Relaxed surfaces of CaCu6In6 (Immm)

Miller indices refer to the conventional cell with roughly a = 5.4 Å, b = 9.2 Å, c = 9.3 Å. A slab's termination, or an adsorbate's site, needn't be the most stable one. Unless it was free, the lattice is the bulk crystal's, which may come from another functional.

A (101) slab (3 Ca, 18 Cu and 18 In atoms), relaxed in r2SCAN with the first 13 atoms held:
39
Lattice="7.0394 0 0 -1.079 6.9562 0 0 0 27.508" pbc="T T F"
In 4.903 1.83 12.166
In 0.991 5.183 12.278
Cu 2.487 0.885 13.015
Cu 0.387 2.541 13.015
Cu 5.468 4.363 13.015
Cu 3.509 6.184 13.015
In 2.905 3.542 13.751
In -1.007 6.895 13.864
Cu 1.455 1.769 15.342
Ca 4.975 1.769 15.342
In -0.055 4.115 15.342
Cu 4.435 5.247 15.342
In 1.886 6.379 15.342
In 7.034 0.005 7.476
In 2.968 3.489 7.752
Cu 2.396 0.867 8.57
Cu 0.468 2.523 8.565
Cu 5.471 4.456 8.57
Cu 3.539 6.107 8.565
In 4.969 1.774 8.903
In 0.976 5.196 8.922
Cu 3.5 0.006 10.716
Ca 7.027 0.01 10.66
Cu 6.491 3.497 10.716
In 2.008 2.392 10.78
In 3.904 4.605 10.78
In 2.831 3.606 16.886
In -1.071 6.949 16.995
Cu 2.537 1 17.587
Cu 0.414 2.635 17.587
Cu 5.361 4.295 17.587
Cu 3.42 6.143 17.587
In 5.07 1.687 18.63
In 0.814 5.334 18.597
Cu 3.475 0.038 19.768
Cu 6.456 3.516 19.768
In 0.918 1.145 20.025
In 4.97 5.873 20.025
Ca 2.93 3.521 20.196

A (101) slab (6 Ca, 36 Cu and 36 In atoms), relaxed in r2SCAN with the first 30 atoms held:
78
Lattice="7.0394 0 0 2.1581 13.9124 0 0 0 28.9868" pbc="T T F"
In 2.136 1.83 12.166
In 3.215 8.787 12.166
In 6.049 5.183 12.278
In 7.128 12.139 12.278
Cu 4.552 0.885 13.015
Cu 6.652 2.541 13.015
Cu 1.572 4.363 13.015
Cu 3.531 6.184 13.015
Cu 5.631 7.841 13.015
Cu 7.731 9.497 13.015
Cu 2.651 11.319 13.015
Cu 4.61 13.14 13.015
In 4.134 3.542 13.751
In 5.213 10.498 13.751
In 8.047 6.895 13.864
In 9.126 13.851 13.864
Ca 2.065 1.769 15.342
Cu 5.584 1.769 15.342
In 7.094 4.115 15.342
Cu 2.604 5.247 15.342
In 5.154 6.379 15.342
Ca 3.144 8.725 15.342
Cu 6.663 8.725 15.342
In 8.173 11.071 15.342
Cu 3.683 12.203 15.342
In 6.233 13.336 15.342
In 4.201 3.599 16.821
In 5.28 10.556 16.821
In 8.113 6.952 16.934
In 9.192 13.908 16.934
In 2.169 13.907 7.48
In 5.109 10.41 7.814
In 4.13 3.514 7.854
In 2.94 8.596 8.522
Cu 4.699 0.901 8.586
Cu 6.635 2.565 8.587
Cu 1.663 4.365 8.646
In 6.282 5.323 8.564
Cu 5.586 7.859 8.645
Cu 7.567 9.56 8.632
Cu 2.595 11.352 8.576
Cu 4.536 13.005 8.56
Cu 3.645 6.074 8.652
In 2.108 1.715 8.883
In 7.11 12.192 8.941
Ca 1.092 6.966 10.478
Ca 0.017 0.009 10.666
Cu 3.528 0.003 10.711
Cu 0.566 3.505 10.746
Cu 8.649 10.447 10.741
In 5.058 2.42 10.782
In 3.166 4.619 10.817
Cu 4.629 6.962 10.774
In 6.083 9.333 10.808
In 4.19 11.528 10.77
Cu 4.51 1.01 17.633
Cu 6.628 2.619 17.588
Cu 1.685 4.28 17.578
Cu 3.609 6.145 17.58
Cu 5.557 7.962 17.566
Cu 7.691 9.571 17.592
Cu 2.759 11.248 17.621
Cu 4.676 13.094 17.592
In 7.259 12.258 18.325
In 6.223 5.326 18.547
In 2.01 1.655 18.653
In 3.017 8.689 18.659
Cu 0.608 3.518 19.743
Cu 4.632 7.002 19.727
Cu 8.581 10.529 19.821
Cu 5.783 13.851 19.83
In 2.07 5.883 19.988
In 7.176 8.066 19.991
In 3.203 12.842 20.02
In 6.172 1.214 20.051
Ca 4.113 3.541 20.18
Ca 5.232 10.487 20.218
In 7.552 12.502 21.444

A (010) slab (3 Ca, 18 Cu and 18 In atoms), relaxed in r2SCAN with the first 13 atoms held:
39
Lattice="5.3913 0 0 0 9.232 0 0 0 27.2695" pbc="T T F"
In 2.696 1.46 12.09
In 0 2.932 12.09
Ca 2.696 4.616 12.09
In 0 6.3 12.09
In 2.696 7.772 12.09
In 0 0 13.581
Cu 0 4.616 14.272
Cu 1.348 2.308 14.38
Cu 4.044 2.308 14.38
Cu 1.348 6.924 14.38
Cu 4.044 6.924 14.38
Cu 2.696 0 14.489
In 2.696 4.616 15.179
Ca 0 0 7.355
In 2.696 1.753 7.44
In 0 3.191 7.422
In 0 6.042 7.422
In 2.696 7.479 7.44
In 2.696 4.616 8.961
Cu 2.696 0 9.657
Cu 1.355 2.341 9.803
Cu 4.037 2.341 9.803
Cu 1.355 6.891 9.803
Cu 4.037 6.891 9.803
Cu 0 4.616 9.951
In 0 0 10.497
Ca 0 0 16.654
In 2.696 1.719 16.665
In 0 3.174 16.656
In 0 6.058 16.656
In 2.696 7.513 16.665
Cu 2.696 0 18.812
Cu 1.304 2.255 18.891
Cu 4.087 2.255 18.891
Cu 0 4.616 18.937
Cu 1.304 6.977 18.891
Cu 4.087 6.977 18.891
In 2.696 4.616 19.127
In 0 0 19.702

A (110) slab (3 Ca, 18 Cu and 18 In atoms), relaxed in r2SCAN with the first 13 atoms held:
39
Lattice="7.0394 0 0 0.9855 6.97 0 0 0 27.7423" pbc="T T F"
Ca 0 0 12.156
Cu 3.52 0 12.156
In 4.97 2.383 12.156
Cu 0.493 3.485 12.156
In 3.055 4.587 12.156
Cu 5.573 4.841 13.373
In 2.01 1.746 13.723
In 4.903 0.374 14.48
Cu 6.5 2.588 14.48
In 1.057 4.802 14.48
Cu 3.473 6.073 14.48
In 3.95 3.431 15.236
Cu 0.387 0.336 15.586
Ca 1.866 1.621 7.218
In 7.03 4.167 7.405
In 5.11 6.377 7.405
Cu 5.584 1.675 7.721
Cu 2.44 5.295 7.721
In 4.02 3.492 8.825
Cu 7.605 6.605 8.794
In 7.039 2.175 9.831
In 3.139 6.665 9.831
Cu 4.575 0.898 9.923
Cu 1.529 4.404 9.923
In 5.982 5.196 10.486
Cu 2.482 2.155 10.953
In 2.887 0.582 16.772
Cu 5.503 1.726 16.778
In 0.98 2.777 16.772
Cu 2.48 5.207 16.778
Ca 5.956 5.173 16.884
Cu 3.605 3.131 17.954
In 0.034 0.03 18.536
Cu 4.47 0.745 18.921
Cu 1.363 4.322 18.921
In 6.073 2.847 19.359
In 3.67 5.615 19.359
Cu 6.265 5.441 19.66
In 2.134 1.854 19.793

A (001) slab (3 Ca, 18 Cu and 18 In atoms), relaxed in r2SCAN with the first 13 atoms held:
39
Lattice="5.3913 0 0 0 9.1605 0 0 0 27.408" pbc="T T F"
In 2.696 4.58 12.126
In 2.696 0 12.35
Cu 1.348 2.29 12.974
Cu 4.044 2.29 12.974
Cu 1.348 6.87 12.974
Cu 4.044 6.87 12.974
In 0 4.58 13.599
In 0 0 13.822
In 2.696 1.491 15.282
Cu 0 2.399 15.282
Ca 2.696 4.58 15.282
Cu 0 6.762 15.282
In 2.696 7.669 15.282
In 0 0 7.456
In 0 4.58 7.743
Cu 1.28 2.238 8.536
Cu 4.112 2.238 8.536
Cu 1.28 6.923 8.536
Cu 4.112 6.923 8.536
In 2.696 0 8.769
In 2.696 4.58 8.953
Ca 0 0 10.633
Cu 2.696 2.19 10.684
In 0 3.128 10.733
In 0 6.032 10.733
Cu 2.696 6.97 10.684
In 0 0 16.796
In 0 4.58 17.03
Cu 1.342 2.329 17.52
Cu 4.05 2.329 17.52
Cu 1.342 6.831 17.52
Cu 4.05 6.831 17.52
In 2.696 0 18.28
In 2.696 4.58 18.679
Cu 2.696 2.179 19.668
Cu 2.696 6.982 19.668
In 0 3.133 20.011
In 0 6.027 20.011
Ca 0 0 20.091

A (100) slab (4 Ca, 24 Cu and 24 In atoms), relaxed in r2SCAN:
52
Lattice="9.1605 0 0 0 9.232 0 0 0 25.8027" pbc="T T F"
Cu 2.425 2.361 8.072
Cu 6.736 6.871 8.072
Ca 4.58 4.616 8.522
In 9.095 1.682 8.643
In 0.065 7.55 8.643
In 4.752 1.435 8.655
In 4.408 7.797 8.655
In 7.711 4.576 8.851
In 1.45 4.656 8.851
Cu 2.133 0.065 9.102
Cu 7.027 9.167 9.102
Cu 6.889 2.289 10.157
Cu 2.271 6.943 10.157
Cu 2.19 2.25 10.469
Cu 6.971 6.982 10.469
In 4.581 2.961 11.439
In 4.579 6.271 11.439
Ca 0 0 11.536
In 9.126 3.146 11.547
In 0.034 6.086 11.547
In 6.028 0.015 11.597
Cu 2.395 4.61 11.564
Cu 6.766 4.622 11.564
In 3.133 9.217 11.597
Cu 6.87 2.308 12.82
Cu 2.291 6.924 12.82
Cu 2.29 2.308 12.983
Cu 6.871 6.924 12.983
Cu 6.975 0.006 14.239
In 1.448 4.601 14.206
In 7.713 4.631 14.206
Cu 2.185 9.226 14.239
In 4.546 1.47 14.256
Ca 4.58 4.616 14.266
In 4.615 7.762 14.256
In 0.001 1.655 14.364
In -0.001 7.577 14.364
Cu 6.77 2.366 15.334
Cu 2.391 6.866 15.334
Cu 2.309 2.327 15.646
Cu 6.851 6.905 15.646
Cu 6.713 4.551 16.701
Cu 2.447 4.681 16.701
In 3.13 0.04 16.951
In 6.03 9.192 16.951
In 0.172 3.181 17.148
In 8.988 6.051 17.148
In 4.515 2.934 17.16
In 4.646 6.298 17.16
Ca 0 0 17.281
Cu 7.005 2.255 17.731
Cu 2.156 6.977 17.731

A (112) slab (4 Ca, 24 Cu and 24 In atoms), relaxed in r2SCAN with the first 21 atoms held:
52
Lattice="7.0394 0 0 3.1436 9.8896 0 0 0 28.6518" pbc="T T F"
In 7.094 5.822 11.851
In 8.113 9.074 11.919
Cu 2.452 0.415 12.098
In 6.968 1.441 12.512
Ca 2.065 3.752 12.955
Cu 5.584 3.752 12.955
Cu 3.636 8.697 12.955
In 4.201 6.063 13.398
Cu 8.717 7.09 13.813
In 6.199 8.32 13.991
In 4.074 1.683 14.059
Cu 1.525 0.684 14.592
Cu 6.617 5.629 14.592
In 9.159 9.574 15.126
In 7.034 2.937 15.194
Cu 4.516 4.167 15.372
In 1.993 5.194 15.787
Cu 2.557 2.56 16.23
Ca 4.129 7.505 16.23
Cu 7.649 7.505 16.23
In 6.265 9.816 16.673
In 2.824 4.378 7.581
In 5.786 5.489 8.227
Cu 7.424 3.363 8.373
In 4.968 2.315 8.513
In 7.898 7.498 9.047
Cu 3.403 6.554 9.092
Ca 10.108 9.853 9.379
Cu 3.717 0.077 9.772
In 2.147 2.205 9.986
Cu 1.567 4.914 9.955
Cu 6.674 3.353 10.693
In 4.194 4.539 10.711
In 5.182 7.865 10.663
Cu 4.55 1.908 11.355
Cu 2.582 6.846 11.392
Cu 0.583 0.887 17.01
In 5.083 2.189 17.346
In 6.164 5.372 17.322
Cu 3.608 4.449 17.77
Cu 8.678 9.402 17.871
In 1.062 3.333 18.235
Cu 6.461 7.881 18.539
In 9.053 6.854 18.614
Cu 4.56 6.287 19.254
In 4.011 8.969 19.266
Cu 6.624 1.376 19.382
Ca 3.077 1.239 19.767
Cu 2.575 4.603 20.046
In 5.028 3.666 20.247
In 7.036 5.837 20.423
Cu 7.613 3.255 20.724

A (103) slab (4 Ca, 24 Cu and 24 In atoms), relaxed in r2SCAN with the first 22 atoms held:
52
Lattice="9.1605 0 0 -4.5802 9.3117 0 0 0 25.7104" pbc="T T F"
In 0 3.176 11.393
Ca 0 0 11.519
In 3.089 0 11.519
In 6.071 0 11.519
Cu -2.29 4.656 11.519
Cu 2.29 4.656 11.519
In 0 6.247 11.451
In 4.58 3.065 11.587
In 4.58 6.136 11.645
Cu 2.181 2.341 12.855
Cu 6.979 2.341 12.855
Cu -2.29 6.997 12.855
Cu 2.29 6.997 12.855
In 4.58 1.617 14.123
In 0 7.858 14.066
Cu 2.29 0.026 14.192
Cu 6.87 0.026 14.192
Ca 0 4.682 14.192
In 3.089 4.682 14.192
In 6.071 4.682 14.192
In 0 1.507 14.317
In 4.58 7.747 14.26
Cu 6.742 2.282 7.975
Cu -2.41 6.939 7.986
In -1.326 4.601 8.468
In 4.399 7.835 8.459
In 0.069 1.664 8.572
Ca 4.694 4.624 8.687
In 0.05 7.656 8.734
In 4.445 1.362 8.787
In 1.503 4.712 8.9
Cu 6.914 0.034 9.041
Cu -2.462 9.243 9.065
Cu 2.278 2.303 10.151
Cu 2.413 7.01 10.172
Cu 6.879 2.336 10.36
Cu -2.41 6.996 10.371
Cu 2.263 2.417 15.335
Cu 2.171 6.955 15.342
Cu -2.152 7.032 15.546
Cu 6.879 2.303 15.565
Cu -2.145 4.662 16.611
Cu 2.207 4.697 16.715
In 1.515 0.005 16.949
In 7.788 0.034 16.944
In 4.708 3.321 16.924
Ca 4.654 0.065 17.05
In 4.704 6.344 16.987
In -0.052 2.997 17.132
In -0.106 6.161 17.211
Cu 2.436 2.357 17.711
Cu 2.231 7.046 17.726

A (013) slab (4 Ca, 24 Cu and 24 In atoms), relaxed in r2SCAN with the first 20 atoms held:
52
Lattice="5.3913 0 0 2.6957 14.4953 0 0 0 26.7631" pbc="T T F"
In 2.696 2.884 11.411
In 2.696 11.087 11.748
Cu 4.044 8.718 11.886
Cu 6.739 8.718 11.886
In 5.391 6.348 12.023
In 2.696 0.056 12.361
Cu 2.696 13.691 12.65
In 5.391 1.935 13.27
Cu 1.348 4.376 13.344
Cu 4.044 4.376 13.344
Ca 5.391 11.623 13.344
In 2.696 6.817 13.419
Cu 2.696 9.556 14.039
In 5.391 8.695 14.328
In 2.696 2.404 14.666
Cu 1.348 0.034 14.803
Cu 4.044 0.034 14.803
In 2.696 12.16 14.94
In 5.391 5.868 15.278
Cu 2.696 5.008 15.567
Ca 5.391 0.031 7.443
In 2.693 11.573 8.411
Cu 5.388 12.628 8.443
In 5.392 5.289 8.694
In 2.694 0.698 8.927
Cu 1.337 3.043 9.131
Cu 4.05 3.045 9.13
In 2.696 8.82 9.319
Cu 5.392 7.767 9.805
In 5.392 10.498 10.092
Ca 2.696 5.813 10.266
In 5.388 0.99 10.449
Cu 6.73 13.049 10.508
Cu 4.049 13.051 10.508
Cu 5.391 3.765 11.211
Cu 4.066 10.187 16.183
Cu 6.716 10.187 16.183
Ca 5.391 2.865 16.329
In 5.39 12.704 16.343
In 2.698 7.786 16.395
Cu 2.696 0.89 16.859
In 2.695 14.285 17.352
Cu 1.267 5.804 17.632
Cu 4.127 5.801 17.632
In 5.393 8.274 17.82
In 2.695 3.625 18.051
Cu 5.392 10.955 18.269
In 2.696 11.364 18.344
Cu 1.315 1.528 18.859
Cu 4.077 1.528 18.859
In 5.393 3.923 19.32
In 5.389 13.59 19.327

A (010) slab (6 Ca, 36 Cu and 36 In atoms), relaxed in r2SCAN:
78
Lattice="5.3913 0 0 0 18.464 0 0 0 28.7607" pbc="T T F"
Ca 0 18.436 7.302
In 2.696 1.842 7.444
In 2.696 16.566 7.442
In 0 3.316 7.623
In 0 15.091 7.62
In 2.696 13.686 8.792
In 2.696 4.724 8.864
In 0 9.21 9.582
Cu 2.696 18.457 9.641
Cu 2.696 9.214 9.829
Cu 1.383 16.103 9.846
Cu 4.009 16.103 9.846
Cu 1.381 2.338 9.85
Cu 4.011 2.338 9.85
Cu 0 4.691 9.933
Cu 1.415 6.891 9.875
Cu 3.976 6.891 9.875
Cu 1.415 11.542 9.871
Cu 3.976 11.542 9.871
Cu 0 13.751 9.94
In 0 18.458 10.469
Ca 2.696 13.822 11.928
Ca 2.696 4.629 12.033
In 2.696 1.451 12.097
In 0 2.946 12.095
In 0 6.363 12.093
In 2.696 7.796 12.136
In 2.696 10.647 12.135
In 0 12.077 12.094
In 0 15.524 12.095
In 2.696 17.007 12.093
In 0 0.013 13.563
In 0 9.217 13.664
Cu 0 13.841 14.214
Cu 0 4.623 14.275
Cu 1.348 2.308 14.38
Cu 4.044 2.308 14.38
Cu 1.353 6.906 14.377
Cu 4.039 6.906 14.377
Cu 1.348 11.54 14.38
Cu 4.044 11.54 14.38
Cu 1.343 16.174 14.383
Cu 4.048 16.174 14.383
Cu 2.696 9.239 14.546
Cu 2.696 18.457 14.486
In 2.696 13.863 15.096
In 2.696 4.603 15.198
In 0 12.433 16.626
In 0 15.284 16.624
In 2.696 1.67 16.666
In 0 3.165 16.663
In 0 6.074 16.668
In 2.696 7.556 16.666
In 2.696 11.003 16.667
In 2.696 16.717 16.667
Ca 0 18.451 16.727
Ca 0 9.258 16.833
In 2.696 4.622 18.291
Cu 2.696 9.329 18.821
Cu 2.696 18.389 18.828
Cu 1.315 2.278 18.911
Cu 4.076 2.278 18.911
Cu 1.313 6.977 18.914
Cu 4.078 6.977 18.914
Cu 1.28 11.538 18.889
Cu 4.111 11.538 18.889
Cu 0 13.866 18.932
Cu 1.28 16.189 18.886
Cu 4.111 16.189 18.886
Cu 0 4.623 19.119
In 2.696 13.87 19.179
In 0 18.356 19.897
In 0 9.394 19.969
In 2.696 1.301 21.137
In 2.696 7.989 21.141
In 0 2.774 21.317
In 0 6.514 21.319
Ca 2.696 4.644 21.458
